Relaxed crystal structures

InGa3O6 (P-1), relaxed in HSE06:
{"group": "P-1", "cell": {"a": 6.285, "b": 6.512, "c": 6.677, "alpha": 72.06, "beta": 61.96, "gamma": 75.86}, "sites": [["In", "2i", 0.0776, 0.3115, 0.1934], ["Ga", "2i", 0.1079, 0.1727, 0.7088], ["Ga", "2i", 0.4046, 0.8128, 0.294], ["Ga", "2i", 0.422, 0.6887, 0.8169], ["O", "2i", 0.0623, 0.6652, 0.0627], ["O", "2i", 0.1299, 0.9672, 0.262], ["O", "2i", 0.2396, 0.3199, 0.4033], ["O", "2i", 0.2994, 0.6806, 0.6038], ["O", "2i", 0.3675, 0.0107, 0.7691], ["O", "2i", 0.4558, 0.3531, 0.931]]}

In8Ga23IrO48 (P1), relaxed in HSE06:
{"group": "P1", "cell": {"a": 10.105, "b": 9.683, "c": 10.946, "alpha": 99.45, "beta": 74.1, "gamma": 68.45}, "sites": [["Ir", "1a", 0.5492, 0.482, 0.3497], ["In", "1a", 0.195, 0.1548, 0.0381], ["In", "1a", 0.1915, 0.6566, 0.5401], ["In", "1a", 0.6953, 0.9038, 0.2873], ["In", "1a", 0.6951, 0.4041, 0.7876], ["In", "1a", 0.805, 0.8453, 0.9618], ["In", "1a", 0.807, 0.3441, 0.4627], ["In", "1a", 0.3051, 0.0957, 0.7127], ["In", "1a", 0.3033, 0.5963, 0.2114], ["Ga", "1a", 0.1404, 0.3706, 0.338], ["Ga", "1a", 0.1398, 0.8709, 0.8384], ["Ga", "1a", 0.6403, 0.1202, 0.5879], ["Ga", "1a", 0.6404, 0.62, 0.086], ["Ga", "1a", 0.8591, 0.6295, 0.6624], ["Ga", "1a", 0.8599, 0.1297, 0.162], ["Ga", "1a", 0.3598, 0.8812, 0.4118], ["Ga", "1a", 0.3597, 0.3796, 0.9122], ["Ga", "1a", 0.6097, 0.2495, 0.0441], ["Ga", "1a", 0.6089, 0.7506, 0.5455], ["Ga", "1a", 0.1091, 0.9994, 0.2948], ["Ga", "1a", 0.1081, 0.4994, 0.7957], ["Ga", "1a", 0.3905, 0.7516, 0.9558], ["Ga", "1a", 0.3916, 0.2488, 0.4544], ["Ga", "1a", 0.8905, 0.0012, 0.7053], ["Ga", "1a", 0.8927, 0.4994, 0.204], ["Ga", "1a", 0.5553, 0.9756, 0.8418], ["Ga", "1a", 0.0558, 0.225, 0.592], ["Ga", "1a", 0.0545, 0.7257, 0.0916], ["Ga", "1a", 0.4434, 0.5259, 0.6619], ["Ga", "1a", 0.4451, 0.0249, 0.1577], ["Ga", "1a", 0.9444, 0.7745, 0.4083], ["Ga", "1a", 0.9449, 0.2752, 0.9084], ["O", "1a", 0.3638, 0.1822, 0.8809], ["O", "1a", 0.3575, 0.6862, 0.3823], ["O", "1a", 0.8638, 0.932, 0.1304], ["O", "1a", 0.8643, 0.4316, 0.6309], ["O", "1a", 0.6363, 0.8178, 0.1186], ["O", "1a", 0.6362, 0.3174, 0.6203], ["O", "1a", 0.1364, 0.0679, 0.8693], ["O", "1a", 0.1352, 0.5685, 0.37], ["O", "1a", 0.5489, 0.3399, 0.9208], ["O", "1a", 0.5497, 0.8374, 0.4202], ["O", "1a", 0.0492, 0.0899, 0.1713], ["O", "1a", 0.0478, 0.5902, 0.6725], ["O", "1a", 0.4506, 0.6607, 0.0786], ["O", "1a", 0.4515, 0.1589, 0.5781], ["O", "1a", 0.9512, 0.9097, 0.8281], ["O", "1a", 0.9517, 0.4093, 0.328], ["O", "1a", 0.2795, 0.2215, 0.1818], ["O", "1a", 0.2789, 0.7215, 0.6823], ["O", "1a", 0.7787, 0.9703, 0.4319], ["O", "1a", 0.7806, 0.4715, 0.9297], ["O", "1a", 0.7201, 0.7787, 0.8184], ["O", "1a", 0.723, 0.2732, 0.3214], ["O", "1a", 0.2213, 0.029, 0.5685], ["O", "1a", 0.2195, 0.5289, 0.0678], ["O", "1a", 0.4869, 0.398, 0.2036], ["O", "1a", 0.4899, 0.8981, 0.7067], ["O", "1a", 0.9915, 0.1463, 0.4567], ["O", "1a", 0.9895, 0.6478, 0.9564], ["O", "1a", 0.5096, 0.6028, 0.7952], ["O", "1a", 0.5102, 0.1015, 0.2933], ["O", "1a", 0.0085, 0.8535, 0.5439], ["O", "1a", 0.0119, 0.3523, 0.0422], ["O", "1a", 0.1893, 0.2955, 0.4735], ["O", "1a", 0.1888, 0.7956, 0.9736], ["O", "1a", 0.6888, 0.0453, 0.7236], ["O", "1a", 0.6935, 0.5415, 0.2174], ["O", "1a", 0.8109, 0.7042, 0.5266], ["O", "1a", 0.8114, 0.2049, 0.0266], ["O", "1a", 0.3111, 0.955, 0.2761], ["O", "1a", 0.3103, 0.4544, 0.7768], ["O", "1a", 0.4024, 0.4397, 0.4933], ["O", "1a", 0.4046, 0.9401, 0.991], ["O", "1a", 0.9051, 0.1893, 0.7411], ["O", "1a", 0.9048, 0.6892, 0.2408], ["O", "1a", 0.5964, 0.5603, 0.5149], ["O", "1a", 0.5958, 0.0605, 0.0086], ["O", "1a", 0.0946, 0.811, 0.2589], ["O", "1a", 0.0957, 0.3102, 0.7589]]}

AuIn7Ga24O48 (P1), relaxed in HSE06:
{"group": "P1", "cell": {"a": 10.119, "b": 9.708, "c": 10.92, "alpha": 100.04, "beta": 75.04, "gamma": 67.85}, "sites": [["Au", "1a", 0.3021, 0.6046, 0.2184], ["In", "1a", 0.1952, 0.1575, 0.039], ["In", "1a", 0.1874, 0.6521, 0.5394], ["In", "1a", 0.696, 0.9037, 0.289], ["In", "1a", 0.6927, 0.4143, 0.7906], ["In", "1a", 0.8085, 0.8454, 0.9625], ["In", "1a", 0.802, 0.3422, 0.4617], ["In", "1a", 0.3045, 0.0967, 0.7124], ["Ga", "1a", 0.1318, 0.3689, 0.3446], ["Ga", "1a", 0.141, 0.8707, 0.8364], ["Ga", "1a", 0.6401, 0.1197, 0.5893], ["Ga", "1a", 0.6487, 0.6219, 0.0808], ["Ga", "1a", 0.8577, 0.6281, 0.6642], ["Ga", "1a", 0.8616, 0.1294, 0.1596], ["Ga", "1a", 0.3594, 0.8798, 0.4089], ["Ga", "1a", 0.3646, 0.3815, 0.9125], ["Ga", "1a", 0.6092, 0.2537, 0.0414], ["Ga", "1a", 0.6, 0.7496, 0.5481], ["Ga", "1a", 0.1148, 0.9971, 0.2903], ["Ga", "1a", 0.109, 0.4977, 0.7978], ["Ga", "1a", 0.3981, 0.7536, 0.9448], ["Ga", "1a", 0.3884, 0.2496, 0.4572], ["Ga", "1a", 0.8887, 0.0027, 0.7074], ["Ga", "1a", 0.8888, 0.5014, 0.2071], ["Ga", "1a", 0.5561, 0.4772, 0.3382], ["Ga", "1a", 0.5548, 0.9777, 0.8431], ["Ga", "1a", 0.0538, 0.2219, 0.5919], ["Ga", "1a", 0.0605, 0.7284, 0.092], ["Ga", "1a", 0.4425, 0.5225, 0.6542], ["Ga", "1a", 0.4469, 0.0271, 0.1575], ["Ga", "1a", 0.9357, 0.7663, 0.4178], ["Ga", "1a", 0.948, 0.2733, 0.9067], ["O", "1a", 0.3622, 0.1873, 0.8834], ["O", "1a", 0.3579, 0.6805, 0.3744], ["O", "1a", 0.8684, 0.931, 0.133], ["O", "1a", 0.8632, 0.43, 0.6294], ["O", "1a", 0.6422, 0.8209, 0.1188], ["O", "1a", 0.6364, 0.3166, 0.617], ["O", "1a", 0.1361, 0.0689, 0.8689], ["O", "1a", 0.1043, 0.5702, 0.3974], ["O", "1a", 0.5568, 0.3356, 0.9126], ["O", "1a", 0.5471, 0.8385, 0.4206], ["O", "1a", 0.0514, 0.0872, 0.1682], ["O", "1a", 0.0436, 0.5929, 0.6794], ["O", "1a", 0.4796, 0.6494, 0.0466], ["O", "1a", 0.451, 0.1588, 0.5799], ["O", "1a", 0.9494, 0.9131, 0.8319], ["O", "1a", 0.9452, 0.4047, 0.3285], ["O", "1a", 0.2757, 0.2235, 0.1872], ["O", "1a", 0.2768, 0.7218, 0.6781], ["O", "1a", 0.7805, 0.9681, 0.4333], ["O", "1a", 0.7931, 0.471, 0.9255], ["O", "1a", 0.7194, 0.7795, 0.8213], ["O", "1a", 0.7169, 0.278, 0.3145], ["O", "1a", 0.2208, 0.0243, 0.5673], ["O", "1a", 0.2316, 0.5322, 0.0747], ["O", "1a", 0.4823, 0.4098, 0.2017], ["O", "1a", 0.485, 0.8988, 0.7098], ["O", "1a", 0.9921, 0.1438, 0.4521], ["O", "1a", 0.9947, 0.6463, 0.9605], ["O", "1a", 0.5135, 0.6063, 0.7797], ["O", "1a", 0.5105, 0.1035, 0.295], ["O", "1a", 0.0055, 0.8552, 0.5458], ["O", "1a", 0.0109, 0.3546, 0.0447], ["O", "1a", 0.1882, 0.289, 0.4763], ["O", "1a", 0.1946, 0.7941, 0.9696], ["O", "1a", 0.6878, 0.0435, 0.7245], ["O", "1a", 0.6884, 0.5465, 0.2201], ["O", "1a", 0.7982, 0.7067, 0.5341], ["O", "1a", 0.8093, 0.2093, 0.0272], ["O", "1a", 0.3164, 0.9503, 0.2708], ["O", "1a", 0.3105, 0.4572, 0.7792], ["O", "1a", 0.4009, 0.4389, 0.4899], ["O", "1a", 0.4054, 0.9458, 0.9896], ["O", "1a", 0.9045, 0.19, 0.7399], ["O", "1a", 0.9062, 0.6883, 0.2446], ["O", "1a", 0.5906, 0.5596, 0.5029], ["O", "1a", 0.5957, 0.065, 0.0113], ["O", "1a", 0.1095, 0.801, 0.2538], ["O", "1a", 0.0983, 0.3082, 0.7581]]}

In7Ga24SbO48 (P1), relaxed in HSE06:
{"group": "P1", "cell": {"a": 10.131, "b": 9.7, "c": 10.945, "alpha": 99.51, "beta": 74.2, "gamma": 68.36}, "sites": [["Sb", "1a", 0.3118, 0.5968, 0.2058], ["In", "1a", 0.1945, 0.1556, 0.0382], ["In", "1a", 0.1941, 0.6545, 0.5385], ["In", "1a", 0.6943, 0.9061, 0.2879], ["In", "1a", 0.6948, 0.4065, 0.7882], ["In", "1a", 0.805, 0.8463, 0.9608], ["In", "1a", 0.8049, 0.3445, 0.4627], ["In", "1a", 0.3052, 0.094, 0.712], ["Ga", "1a", 0.1375, 0.37, 0.3402], ["Ga", "1a", 0.1391, 0.8703, 0.8388], ["Ga", "1a", 0.6379, 0.1212, 0.59], ["Ga", "1a", 0.6483, 0.6196, 0.0835], ["Ga", "1a", 0.8601, 0.6294, 0.6614], ["Ga", "1a", 0.8591, 0.1316, 0.1614], ["Ga", "1a", 0.361, 0.8792, 0.4135], ["Ga", "1a", 0.3618, 0.377, 0.9085], ["Ga", "1a", 0.6119, 0.2465, 0.0414], ["Ga", "1a", 0.6091, 0.7495, 0.5447], ["Ga", "1a", 0.106, 1.0008, 0.2945], ["Ga", "1a", 0.1086, 0.4997, 0.7955], ["Ga", "1a", 0.3938, 0.7519, 0.9487], ["Ga", "1a", 0.3898, 0.2502, 0.4567], ["Ga", "1a", 0.8918, 0.0009, 0.7038], ["Ga", "1a", 0.8909, 0.4999, 0.2051], ["Ga", "1a", 0.5563, 0.4785, 0.345], ["Ga", "1a", 0.5558, 0.975, 0.8412], ["Ga", "1a", 0.0551, 0.2255, 0.5921], ["Ga", "1a", 0.0506, 0.7309, 0.0937], ["Ga", "1a", 0.4444, 0.5239, 0.6568], ["Ga", "1a", 0.4431, 0.0237, 0.1591], ["Ga", "1a", 0.9418, 0.7769, 0.4088], ["Ga", "1a", 0.9472, 0.2738, 0.9067], ["O", "1a", 0.364, 0.1814, 0.8807], ["O", "1a", 0.3732, 0.6805, 0.395], ["O", "1a", 0.8597, 0.9358, 0.1295], ["O", "1a", 0.8639, 0.4323, 0.6308], ["O", "1a", 0.6367, 0.8191, 0.1187], ["O", "1a", 0.6364, 0.3171, 0.6196], ["O", "1a", 0.1365, 0.0674, 0.869], ["O", "1a", 0.1316, 0.5675, 0.3726], ["O", "1a", 0.5492, 0.3398, 0.9203], ["O", "1a", 0.5498, 0.842, 0.422], ["O", "1a", 0.0477, 0.0926, 0.1707], ["O", "1a", 0.0478, 0.591, 0.6727], ["O", "1a", 0.4663, 0.6506, 0.0623], ["O", "1a", 0.4492, 0.161, 0.5808], ["O", "1a", 0.9507, 0.9111, 0.8281], ["O", "1a", 0.9498, 0.4091, 0.3285], ["O", "1a", 0.2776, 0.2202, 0.1839], ["O", "1a", 0.2774, 0.7201, 0.6838], ["O", "1a", 0.7744, 0.9724, 0.4344], ["O", "1a", 0.7856, 0.47, 0.9279], ["O", "1a", 0.7202, 0.7781, 0.8182], ["O", "1a", 0.7197, 0.2801, 0.3179], ["O", "1a", 0.2204, 0.0293, 0.5682], ["O", "1a", 0.2233, 0.5275, 0.0667], ["O", "1a", 0.4914, 0.3979, 0.2032], ["O", "1a", 0.49, 0.8969, 0.7068], ["O", "1a", 0.9908, 0.1486, 0.456], ["O", "1a", 0.9907, 0.6497, 0.9565], ["O", "1a", 0.5113, 0.602, 0.7891], ["O", "1a", 0.5066, 0.102, 0.2949], ["O", "1a", 0.0105, 0.8529, 0.5423], ["O", "1a", 0.0107, 0.3528, 0.0431], ["O", "1a", 0.1885, 0.2948, 0.4747], ["O", "1a", 0.1903, 0.7957, 0.974], ["O", "1a", 0.6893, 0.0453, 0.7244], ["O", "1a", 0.6898, 0.5448, 0.2212], ["O", "1a", 0.8101, 0.7056, 0.527], ["O", "1a", 0.8113, 0.2059, 0.0253], ["O", "1a", 0.3107, 0.9469, 0.2746], ["O", "1a", 0.3105, 0.4548, 0.7763], ["O", "1a", 0.405, 0.4377, 0.4915], ["O", "1a", 0.4043, 0.9408, 0.9908], ["O", "1a", 0.9049, 0.1897, 0.7401], ["O", "1a", 0.9024, 0.689, 0.2398], ["O", "1a", 0.5981, 0.5593, 0.5094], ["O", "1a", 0.5945, 0.0606, 0.0087], ["O", "1a", 0.0729, 0.8245, 0.26], ["O", "1a", 0.0967, 0.31, 0.759]]}

In7Ga24IrO48 (P1), relaxed in HSE06:
{"group": "P1", "cell": {"a": 10.075, "b": 9.661, "c": 10.896, "alpha": 99.42, "beta": 74.1, "gamma": 68.4}, "sites": [["Ir", "1a", 0.298, 0.6055, 0.2214], ["In", "1a", 0.1944, 0.1532, 0.0376], ["In", "1a", 0.1947, 0.6551, 0.5381], ["In", "1a", 0.6939, 0.9046, 0.288], ["In", "1a", 0.6951, 0.405, 0.7875], ["In", "1a", 0.8052, 0.8434, 0.9625], ["In", "1a", 0.8062, 0.3445, 0.4601], ["In", "1a", 0.305, 0.0957, 0.712], ["Ga", "1a", 0.1445, 0.3714, 0.3338], ["Ga", "1a", 0.1405, 0.8701, 0.8379], ["Ga", "1a", 0.6404, 0.1208, 0.5879], ["Ga", "1a", 0.6361, 0.6185, 0.091], ["Ga", "1a", 0.8597, 0.6292, 0.6621], ["Ga", "1a", 0.8582, 0.129, 0.1615], ["Ga", "1a", 0.3591, 0.8791, 0.4102], ["Ga", "1a", 0.3587, 0.3823, 0.9174], ["Ga", "1a", 0.6035, 0.2539, 0.047], ["Ga", "1a", 0.6086, 0.7492, 0.5452], ["Ga", "1a", 0.1101, 0.9976, 0.2942], ["Ga", "1a", 0.1095, 0.4984, 0.7951], ["Ga", "1a", 0.3889, 0.748, 0.9593], ["Ga", "1a", 0.3912, 0.2509, 0.4544], ["Ga", "1a", 0.8907, 0.0008, 0.7057], ["Ga", "1a", 0.8918, 0.5007, 0.2046], ["Ga", "1a", 0.5538, 0.4755, 0.3413], ["Ga", "1a", 0.5547, 0.9754, 0.8424], ["Ga", "1a", 0.0555, 0.2252, 0.5905], ["Ga", "1a", 0.0564, 0.724, 0.0924], ["Ga", "1a", 0.445, 0.5246, 0.6593], ["Ga", "1a", 0.4458, 0.024, 0.1567], ["Ga", "1a", 0.9443, 0.7753, 0.4082], ["Ga", "1a", 0.9432, 0.2754, 0.9085], ["O", "1a", 0.3626, 0.1835, 0.8821], ["O", "1a", 0.3622, 0.6806, 0.3762], ["O", "1a", 0.8636, 0.9311, 0.1308], ["O", "1a", 0.8641, 0.4316, 0.6298], ["O", "1a", 0.6347, 0.8161, 0.1194], ["O", "1a", 0.6364, 0.3183, 0.6184], ["O", "1a", 0.1352, 0.0681, 0.8692], ["O", "1a", 0.1421, 0.5693, 0.3636], ["O", "1a", 0.5517, 0.3363, 0.9175], ["O", "1a", 0.5476, 0.8397, 0.4214], ["O", "1a", 0.0472, 0.0898, 0.1721], ["O", "1a", 0.0491, 0.59, 0.6715], ["O", "1a", 0.446, 0.6549, 0.0838], ["O", "1a", 0.4513, 0.1597, 0.5779], ["O", "1a", 0.9511, 0.9089, 0.8289], ["O", "1a", 0.9536, 0.4098, 0.3278], ["O", "1a", 0.2815, 0.2205, 0.1788], ["O", "1a", 0.2807, 0.7219, 0.6809], ["O", "1a", 0.7805, 0.9724, 0.4304], ["O", "1a", 0.778, 0.4731, 0.9326], ["O", "1a", 0.7202, 0.778, 0.8186], ["O", "1a", 0.7181, 0.2783, 0.318], ["O", "1a", 0.2205, 0.028, 0.5675], ["O", "1a", 0.2245, 0.5331, 0.0762], ["O", "1a", 0.4823, 0.4093, 0.2055], ["O", "1a", 0.4897, 0.8978, 0.7067], ["O", "1a", 0.9896, 0.1457, 0.456], ["O", "1a", 0.9909, 0.6452, 0.9577], ["O", "1a", 0.5093, 0.6035, 0.7954], ["O", "1a", 0.5111, 0.1039, 0.292], ["O", "1a", 0.0101, 0.8527, 0.5434], ["O", "1a", 0.0105, 0.3527, 0.0428], ["O", "1a", 0.1889, 0.2969, 0.4718], ["O", "1a", 0.1876, 0.7957, 0.9743], ["O", "1a", 0.6894, 0.0436, 0.7226], ["O", "1a", 0.6894, 0.545, 0.2253], ["O", "1a", 0.8118, 0.7039, 0.5256], ["O", "1a", 0.8073, 0.2069, 0.0277], ["O", "1a", 0.311, 0.9562, 0.2757], ["O", "1a", 0.3104, 0.4557, 0.7798], ["O", "1a", 0.4039, 0.4402, 0.4916], ["O", "1a", 0.4044, 0.937, 0.9916], ["O", "1a", 0.9047, 0.1895, 0.7412], ["O", "1a", 0.904, 0.6901, 0.2417], ["O", "1a", 0.5952, 0.5604, 0.5089], ["O", "1a", 0.5952, 0.0609, 0.0093], ["O", "1a", 0.1008, 0.805, 0.2571], ["O", "1a", 0.0953, 0.3101, 0.7579]]}

In8Ga24O47Te (P1), relaxed in HSE06:
{"group": "P1", "cell": {"a": 10.162, "b": 9.795, "c": 11.025, "alpha": 99.63, "beta": 74.76, "gamma": 68.14}, "sites": [["Te", "1a", 0.4635, 0.3513, 0.2293], ["In", "1a", 0.1956, 0.1491, 0.0367], ["In", "1a", 0.1959, 0.6526, 0.5398], ["In", "1a", 0.6955, 0.8988, 0.2878], ["In", "1a", 0.6975, 0.407, 0.7816], ["In", "1a", 0.8065, 0.8399, 0.9573], ["In", "1a", 0.8094, 0.3465, 0.4621], ["In", "1a", 0.3059, 0.1008, 0.7176], ["In", "1a", 0.2916, 0.6252, 0.2175], ["Ga", "1a", 0.1421, 0.373, 0.339], ["Ga", "1a", 0.1386, 0.8732, 0.8375], ["Ga", "1a", 0.6429, 0.121, 0.5883], ["Ga", "1a", 0.6431, 0.6199, 0.0811], ["Ga", "1a", 0.8633, 0.627, 0.66], ["Ga", "1a", 0.8584, 0.1316, 0.16], ["Ga", "1a", 0.3581, 0.8863, 0.4193], ["Ga", "1a", 0.3564, 0.3815, 0.9196], ["Ga", "1a", 0.642, 0.2178, -0.0005], ["Ga", "1a", 0.6082, 0.7533, 0.5496], ["Ga", "1a", 0.1017, 1.0053, 0.2961], ["Ga", "1a", 0.1079, 0.501, 0.7968], ["Ga", "1a", 0.3894, 0.7485, 0.9517], ["Ga", "1a", 0.3846, 0.2496, 0.4641], ["Ga", "1a", 0.8956, -0.0004, 0.7015], ["Ga", "1a", 0.9, 0.4998, 0.2015], ["Ga", "1a", 0.5717, 0.5015, 0.3474], ["Ga", "1a", 0.5613, 0.9672, 0.8383], ["Ga", "1a", 0.0557, 0.2266, 0.5922], ["Ga", "1a", 0.051, 0.7297, 0.0908], ["Ga", "1a", 0.4348, 0.5208, 0.6658], ["Ga", "1a", 0.434, 0.0076, 0.1658], ["Ga", "1a", 0.941, 0.7756, 0.4134], ["Ga", "1a", 0.95, 0.2762, 0.9051], ["O", "1a", 0.3621, 0.1841, 0.8873], ["O", "1a", 0.3617, 0.6912, 0.39], ["O", "1a", 0.8561, 0.9368, 0.1311], ["O", "1a", 0.8657, 0.4317, 0.6294], ["O", "1a", 0.6338, 0.8177, 0.1161], ["O", "1a", 0.64, 0.3167, 0.6155], ["O", "1a", 0.14, 0.0672, 0.8668], ["O", "1a", 0.1224, 0.5781, 0.3771], ["O", "1a", 0.5556, 0.3356, 0.9049], ["O", "1a", 0.5509, 0.8349, 0.4232], ["O", "1a", 0.0479, 0.0873, 0.1682], ["O", "1a", 0.0474, 0.593, 0.6753], ["O", "1a", 0.4541, 0.6575, 0.0732], ["O", "1a", 0.4527, 0.1584, 0.584], ["O", "1a", 0.9501, 0.9112, 0.8278], ["O", "1a", 0.9537, 0.4127, 0.3277], ["O", "1a", 0.27, 0.2033, 0.1894], ["O", "1a", 0.2773, 0.7228, 0.6854], ["O", "1a", 0.7772, 0.9692, 0.4329], ["O", "1a", 0.78, 0.4686, 0.9289], ["O", "1a", 0.7215, 0.7677, 0.8153], ["O", "1a", 0.7332, 0.2862, 0.3148], ["O", "1a", 0.2232, 0.0371, 0.5714], ["O", "1a", 0.218, 0.5382, 0.0694], ["O", "1a", 0.4889, 0.8994, 0.7092], ["O", "1a", 0.9911, 0.1487, 0.457], ["O", "1a", 0.9872, 0.6483, 0.9573], ["O", "1a", 0.507, 0.601, 0.7918], ["O", "1a", 0.4926, 0.0798, 0.3099], ["O", "1a", 0.0134, 0.8532, 0.543], ["O", "1a", 0.0138, 0.3509, 0.0426], ["O", "1a", 0.1836, 0.2992, 0.4773], ["O", "1a", 0.1862, 0.7976, 0.9729], ["O", "1a", 0.6947, 0.0407, 0.7198], ["O", "1a", 0.6969, 0.5518, 0.2172], ["O", "1a", 0.8089, 0.707, 0.5299], ["O", "1a", 0.8244, 0.199, 0.0157], ["O", "1a", 0.3054, 0.9398, 0.278], ["O", "1a", 0.3059, 0.455, 0.7859], ["O", "1a", 0.3883, 0.4409, 0.5189], ["O", "1a", 0.4045, 0.9346, 0.9927], ["O", "1a", 0.9063, 0.1894, 0.7387], ["O", "1a", 0.905, 0.691, 0.239], ["O", "1a", 0.5999, 0.5631, 0.5083], ["O", "1a", 0.6101, 0.0439, -0.0139], ["O", "1a", 0.0858, 0.8192, 0.26], ["O", "1a", 0.0942, 0.3133, 0.7614]]}

In6Ga17IrO36 (P1), relaxed in HSE06:
{"group": "P1", "cell": {"a": 7.885, "b": 8.981, "c": 10.665, "alpha": 73.25, "beta": 107.95, "gamma": 97.6}, "sites": [["Ir", "1a", 0.3279, 0.089, 0.9205], ["In", "1a", 0.0135, 0.0664, 0.2576], ["In", "1a", 0.678, 0.3995, 0.5913], ["In", "1a", 0.3463, 0.7297, 0.9251], ["In", "1a", 0.985, 0.9331, 0.7405], ["In", "1a", 0.3211, 0.6006, 0.4089], ["In", "1a", 0.6569, 0.2688, 0.0761], ["Ga", "1a", 0.2502, 0.8574, 0.5657], ["Ga", "1a", 0.9147, 0.1916, 0.8973], ["Ga", "1a", 0.5841, 0.5241, 0.2326], ["Ga", "1a", 0.7492, 0.1431, 0.434], ["Ga", "1a", 0.0827, 0.8086, 0.1021], ["Ga", "1a", 0.416, 0.4754, 0.7676], ["Ga", "1a", 0.0949, 0.3086, 0.6021], ["Ga", "1a", 0.7638, 0.6407, 0.9354], ["Ga", "1a", 0.4305, 0.9741, 0.2702], ["Ga", "1a", 0.9045, 0.6916, 0.3986], ["Ga", "1a", 0.2369, 0.3599, 0.0643], ["Ga", "1a", 0.5694, 0.0268, 0.7292], ["Ga", "1a", 0.9913, 0.4314, 0.249], ["Ga", "1a", 0.6565, 0.7642, 0.5812], ["Ga", "1a", 0.68, 0.9002, 0.0874], ["Ga", "1a", 0.0092, 0.5685, 0.7519], ["Ga", "1a", 0.3421, 0.2358, 0.4182], ["O", "1a", 0.842, 0.2217, 0.2849], ["O", "1a", 0.507, 0.5552, 0.6174], ["O", "1a", 0.1712, 0.8826, 0.9504], ["O", "1a", 0.1589, 0.7778, 0.7153], ["O", "1a", 0.4921, 0.4455, 0.3821], ["O", "1a", 0.8274, 0.1116, 0.0492], ["O", "1a", 0.85, 0.2796, 0.5394], ["O", "1a", 0.5191, 0.6117, 0.8734], ["O", "1a", 0.1862, 0.9469, 0.2052], ["O", "1a", 0.149, 0.7215, 0.4596], ["O", "1a", 0.4818, 0.3887, 0.126], ["O", "1a", 0.8136, 0.0548, 0.7922], ["O", "1a", 0.1883, 0.0516, 0.4542], ["O", "1a", 0.8525, 0.3865, 0.7873], ["O", "1a", 0.5219, 0.7186, 0.1217], ["O", "1a", 0.8104, 0.948, 0.5438], ["O", "1a", 0.1458, 0.6148, 0.2126], ["O", "1a", 0.4874, 0.2837, 0.8786], ["O", "1a", 0.1677, 0.1243, 0.7257], ["O", "1a", 0.8419, 0.4598, 0.0634], ["O", "1a", 0.5067, 0.7917, 0.3961], ["O", "1a", 0.8299, 0.8739, 0.2714], ["O", "1a", 0.1584, 0.5419, 0.9375], ["O", "1a", 0.4917, 0.2087, 0.6033], ["O", "1a", 0.4969, 0.87, 0.6382], ["O", "1a", 0.1599, 0.2091, 0.9682], ["O", "1a", 0.8308, 0.5366, 0.3054], ["O", "1a", 0.5025, 0.1309, 0.3612], ["O", "1a", 0.8364, 0.7965, 0.028], ["O", "1a", 0.1694, 0.4635, 0.695], ["O", "1a", 0.4984, 0.9575, 0.89], ["O", "1a", 0.1639, 0.2935, 0.2236], ["O", "1a", 0.8297, 0.6263, 0.5567], ["O", "1a", 0.5118, 0.0393, 0.1144], ["O", "1a", 0.8359, 0.707, 0.776], ["O", "1a", 0.1694, 0.374, 0.4433]]}
